Relaxed crystal structures

RbBaGdH6 (P-3), relaxed in r2SCAN:
{"group": "P-3", "cell": {"a": 6.515, "c": 8.772}, "sites": [["Rb", "2d", "1/3", "2/3", 0.1009], ["Ba", "2d", "1/3", "2/3", 0.6122], ["Gd", "2c", 0, 0, 0.2741], ["H", "6g", 0.0867, 0.3401, 0.3909], ["H", "6g", 0.12, 0.3402, 0.8393]]}

RbBaGdH6 (P-6), relaxed in r2SCAN:
{"group": "P-6", "cell": {"a": 6.606, "c": 3.711}, "sites": [["Gd", "1a", 0, 0, 0], ["Rb", "1d", "1/3", "2/3", 0.5], ["Ba", "1f", "2/3", "1/3", 0.5], ["H", "3k", 0.2143, 0.0039, 0.5], ["H", "3j", 0.6722, 0.0371, 0]]}

RbBaGdH6 (P-62c), relaxed in r2SCAN:
{"group": "P-62c", "cell": {"a": 6.592, "c": 7.369}, "sites": [["Gd", "2a", 0, 0, 0], ["Rb", "2c", "1/3", "2/3", 0.25], ["Ba", "2d", "2/3", "1/3", 0.25], ["H", "6h", 0.2209, 0.0166, 0.25], ["H", "6g", 0.651, 0, 0]]}

RbBaGdH6 (Imm2), relaxed in r2SCAN:
{"group": "Imm2", "cell": {"a": 4.113, "b": 6.294, "c": 12.524}, "sites": [["Gd", "2a", 0, 0, 0], ["Rb", "2a", 0, 0, 0.337], ["Ba", "2a", 0, 0, 0.6662], ["H", "4d", 0, 0.3104, 0.5097], ["H", "4d", 0, 0.2421, 0.1372], ["H", "4d", 0, 0.2021, 0.854]]}

RbBaGdH6 (Cc), relaxed in r2SCAN:
{"group": "Cc", "cell": {"a": 12.082, "b": 7.533, "c": 6.281, "beta": 89.32}, "sites": [["Gd", "4a", 0, 0.3807, 0.25], ["Rb", "4a", 0.1597, 0.8669, 0.2561], ["Ba", "4a", 0.8374, 0.858, 0.2606], ["H", "4a", -0.0067, 0.6551, 0.3931], ["H", "4a", 0.8566, 0.2003, 0.1642], ["H", "4a", 0.1483, 0.2216, 0.1947], ["H", "4a", 0.9839, 0.1202, 0.4468], ["H", "4a", 0.8823, 0.4387, 0.5437], ["H", "4a", 0.1259, 0.4566, 0.5272]]}

RbBaGdH6 (Pmn21), relaxed in r2SCAN:
{"group": "Pmn2_1", "cell": {"a": 3.739, "b": 6.576, "c": 11.703}, "sites": [["Gd", "2a", 0, 0.2625, 0.25], ["Rb", "2a", 0, 0.2591, 0.9164], ["Ba", "2a", 0, 0.2548, 0.5889], ["H", "2a", 0, 0.543, 0.746], ["H", "2a", 0, 0.8383, 0.88], ["H", "2a", 0, 0.8407, 0.6288], ["H", "2a", 0, 0.9123, 0.231], ["H", "2a", 0, 0.4424, 0.4011], ["H", "2a", 0, 0.4883, 0.1126]]}

RbBaGdH6 (P21), relaxed in r2SCAN:
{"group": "P2_1", "cell": {"a": 7.522, "b": 6.241, "c": 7.186, "beta": 122.15}, "sites": [["Gd", "2a", 0.3826, 0.25, 0.0036], ["Rb", "2a", 0.0284, 0.2534, 0.3427], ["Ba", "2a", 0.7133, 0.2599, 0.6976], ["H", "2a", 0.6579, 0.3922, 0.0002], ["H", "2a", 0.0628, 0.1844, 0.7262], ["H", "2a", 0.3756, 0.1754, 0.3083], ["H", "2a", 0.1243, 0.4485, 0.0087], ["H", "2a", 0.3358, 0.5306, 0.7607], ["H", "2a", 0.5596, 0.5392, 0.2406]]}

RbBaGdH6 (P-62m), relaxed in r2SCAN:
{"group": "P-62m", "cell": {"a": 6.633, "c": 7.353}, "sites": [["Gd", "2e", 0, 0, 0.2477], ["Rb", "2c", "1/3", "2/3", 0], ["Ba", "2d", "1/3", "2/3", 0.5], ["H", "3f", 0.2046, 0, 0], ["H", "3g", 0.2226, 0, 0.5], ["H", "6i", 0.6518, 0, 0.2716]]}

RbBaGdH6 (P-6), relaxed in r2SCAN:
{"group": "P-6", "cell": {"a": 6.561, "c": 3.804}, "sites": [["Rb", "1a", 0, 0, 0], ["Ba", "1d", "1/3", "2/3", 0.5], ["Gd", "1e", "2/3", "1/3", 0], ["H", "3j", 0.0374, 0.4404, 0], ["H", "3k", 0.4133, 0.2675, 0.5]]}
